Relaxed structures from a DFT study of these cases:
- cleavage on the (110) plane of InP (F-43m)
- the (110) surface of InP (F-43m); cut between atomic planes 2.09 Å apart, with In and P outermost on both sides

They can include metastable forms, forms that only their symmetry keeps from distorting, and reference structures, such as a clean host or a free molecule. Many lattices were held, and may come from another functional. Learned potentials proposed many of the starting structures, and made any amorphous part.

The crystal (InP), relaxed in r2SCAN with the lattice free:
{"group": "F-43m", "cell": {"a": 5.906}, "sites": [["In", "4a", 0, 0, 0], ["P", "4c", 0.25, 0.25, 0.25]]}

A slab (9 In and 9 P atoms), relaxed in r2SCAN with the first 6 atoms held:
18
Lattice="4.1764 0 0 0 5.9063 0 0 0 29.2" pbc="T T F"
In 0.001 0 12.515
P 2.089 1.477 12.515
In 2.089 2.953 14.603
P 0.001 4.43 14.603
In 0.001 0 16.691
P 2.089 1.477 16.691
P 0.001 4.604 6.033
In 2.089 3.369 6.689
In 0.001 5.905 8.249
P 2.089 1.475 8.358
P 0.001 4.458 10.402
In 2.089 2.971 10.453
In 2.089 2.974 18.751
P 0.001 4.46 18.804
P 2.089 1.48 20.849
In 0.001 0.004 20.956
In 2.089 3.376 22.517
P 0.001 4.611 23.172

The crystal (InP), relaxed in PBEsol with the lattice free:
{"group": "F-43m", "cell": {"a": 5.879}, "sites": [["In", "4a", 0, 0, 0], ["P", "4d", 0.25, 0.25, 0.75]]}
